Relaxed surfaces of ScIn5O8 (R-3m)

Miller indices refer to the conventional cell with roughly a = 6.5 Å, c = 15.9 Å. A slab's termination, or an adsorbate's site, needn't be the most stable one. Unless it was free, the lattice is the bulk crystal's, which may come from another functional.

A (0001) slab (30 In, 48 O and 6 Sc atoms), relaxed in r2SCAN+rVV10:
84
Lattice="6.7186 0 0 0 11.637 0 0 0 29.5991" pbc="T T F"
Sc 0 0.083 7.468
In 3.359 2.359 7.522
In 0 7.44 7.702
O 1.436 0.9 8.471
O 5.282 0.9 8.471
O 0 10.064 8.454
O 3.359 9.697 8.874
O 0 3.925 8.963
O 3.359 3.913 9.025
O 1.472 6.926 9.34
O 5.246 6.926 9.34
In 0 2.01 9.808
In 1.706 10.691 9.75
In 5.012 10.691 9.75
In 1.693 4.866 9.923
In 5.026 4.866 9.923
In 3.359 7.764 9.878
O 0 0.045 10.854
O 3.359 11.603 10.997
O 1.77 8.987 11.132
O 4.949 8.987 11.132
O 1.515 2.885 11.182
O 5.203 2.885 11.182
O 3.359 5.787 11.206
In 0 7.641 11.204
O 0 5.495 11.311
In 3.359 1.994 11.644
Sc 3.359 9.795 12.224
Sc 0 3.777 12.402
In 0 0.019 12.985
In 3.359 5.782 13.336
O 0 7.738 13.473
O 3.359 8.129 13.451
O 1.848 10.674 13.538
O 4.87 10.674 13.538
O 1.433 4.601 13.689
O 5.285 4.601 13.689
O 0 2.031 13.757
O 3.359 1.959 13.762
In 1.644 8.754 14.619
In 5.074 8.754 14.619
In 3.359 0 14.8
In 0 5.818 14.8
In 1.644 2.883 14.98
In 5.074 2.883 14.98
O 0 9.606 15.842
O 3.359 9.678 15.837
O 1.433 7.036 15.91
O 5.285 7.036 15.91
O 1.848 0.963 16.061
O 4.87 0.963 16.061
O 3.359 3.508 16.148
O 0 3.899 16.126
In 3.359 5.855 16.263
In 0 11.618 16.615
Sc 0 7.86 17.197
Sc 3.359 1.842 17.376
In 3.359 9.643 17.955
O 0 6.142 18.288
In 0 3.996 18.395
O 3.359 5.85 18.393
O 1.515 8.752 18.417
O 5.203 8.752 18.417
O 1.77 2.65 18.467
O 4.949 2.65 18.467
O 3.359 0.034 18.602
O 0 11.592 18.745
In 3.359 3.873 19.721
In 1.693 6.771 19.676
In 5.026 6.771 19.676
In 1.706 0.946 19.849
In 5.012 0.946 19.849
In 0 9.627 19.791
O 1.472 4.711 20.259
O 5.246 4.711 20.259
O 0 7.712 20.636
O 3.359 7.724 20.574
O 3.359 1.94 20.725
O 0 1.573 21.145
O 1.436 10.737 21.128
O 5.282 10.737 21.128
In 0 4.197 21.897
In 3.359 9.278 22.077
Sc 0 11.554 22.131
